Relaxed crystal structures

La4NiSn8 (Pmm2), relaxed in r2SCAN+rVV10:
{"group": "Pmm2", "cell": {"a": 4.463, "b": 4.549, "c": 17.717}, "sites": [["La", "1a", 0, 0, 0], ["La", "1b", 0, 0.5, 0.5004], ["La", "1c", 0.5, 0, 0.2076], ["La", "1d", 0.5, 0.5, 0.7101], ["Ni", "1a", 0, 0, 0.7938], ["Sn", "1a", 0, 0, 0.3558], ["Sn", "1a", 0, 0, 0.6523], ["Sn", "1b", 0, 0.5, 0.1597], ["Sn", "1b", 0, 0.5, 0.862], ["Sn", "1c", 0.5, 0, 0.5471], ["Sn", "1c", 0.5, 0, 0.8615], ["Sn", "1d", 0.5, 0.5, 0.0521], ["Sn", "1d", 0.5, 0.5, 0.3522]]}

La4Ni3Sn8 (Pmm2), relaxed in r2SCAN+rVV10:
{"group": "Pmm2", "cell": {"a": 4.521, "b": 4.513, "c": 18.028}, "sites": [["La", "1a", 0, 0, 0], ["La", "1b", 0, 0.5, 0.2162], ["La", "1c", 0.5, 0, 0.5005], ["La", "1d", 0.5, 0.5, 0.7161], ["Ni", "1a", 0, 0, 0.7977], ["Ni", "1b", 0, 0.5, 0.4266], ["Ni", "1c", 0.5, 0, 0.2908], ["Sn", "1a", 0, 0, 0.3586], ["Sn", "1a", 0, 0, 0.6599], ["Sn", "1b", 0, 0.5, 0.5638], ["Sn", "1b", 0, 0.5, 0.8641], ["Sn", "1c", 0.5, 0, 0.1529], ["Sn", "1c", 0.5, 0, 0.8651], ["Sn", "1d", 0.5, 0.5, 0.0523], ["Sn", "1d", 0.5, 0.5, 0.3583]]}

Ni3Sn4 (C2/m), relaxed in r2SCAN+rVV10:
{"group": "C2/m", "cell": {"a": 12.13, "b": 4.041, "c": 5.182, "beta": 105.19}, "sites": [["Ni", "2a", 0, 0, 0], ["Ni", "4i", 0.2154, 0, 0.3361], ["Sn", "4i", 0.172, 0, 0.8122], ["Sn", "4i", 0.4275, 0, 0.6863]]}

Ni3Sn4 (C2/m), relaxed in PBEsol:
{"group": "C2/m", "cell": {"a": 12.113, "b": 4.034, "c": 5.187, "beta": 105.27}, "sites": [["Ni", "2a", 0, 0, 0], ["Ni", "4i", 0.2158, 0, 0.3362], ["Sn", "4i", 0.1713, 0, 0.8113], ["Sn", "4i", 0.4276, 0, 0.6875]]}

SrNiSn4 (Cmcm), relaxed in r2SCAN+rVV10:
{"group": "Cmcm", "cell": {"a": 4.45, "b": 18.237, "c": 7.144}, "sites": [["Sr", "4c", 0, 0.3851, 0.25], ["Ni", "4c", 0, 0.7154, 0.25], ["Sn", "4a", 0, 0, 0], ["Sn", "4c", 0, 0.5753, 0.25], ["Sn", "8f", 0, 0.1925, 0.0409]]}

SrNiSn4 (Cmcm), relaxed in r2SCAN:
{"group": "Cmcm", "cell": {"a": 4.447, "b": 18.519, "c": 7.166}, "sites": [["Sr", "4c", 0, 0.3848, 0.25], ["Ni", "4c", 0, 0.713, 0.25], ["Sn", "4a", 0, 0, 0], ["Sn", "4c", 0, 0.5747, 0.25], ["Sn", "8f", 0, 0.193, 0.0403]]}

NiAgSn2 (P-3m1), relaxed in r2SCAN+rVV10:
{"group": "P-3m1", "cell": {"a": 4.083, "c": 5.403}, "sites": [["Ni", "1a", 0, 0, 0], ["Ag", "1b", 0, 0, 0.5], ["Sn", "2d", "1/3", "2/3", 0.2011]]}

Sn (I41/amd), no spin, relaxed in r2SCAN+rVV10:
{"group": "I4_1/amd", "origin": 1, "cell": {"a": 5.851, "c": 3.17}, "sites": [["Sn", "4a", 0, 0, 0]]}
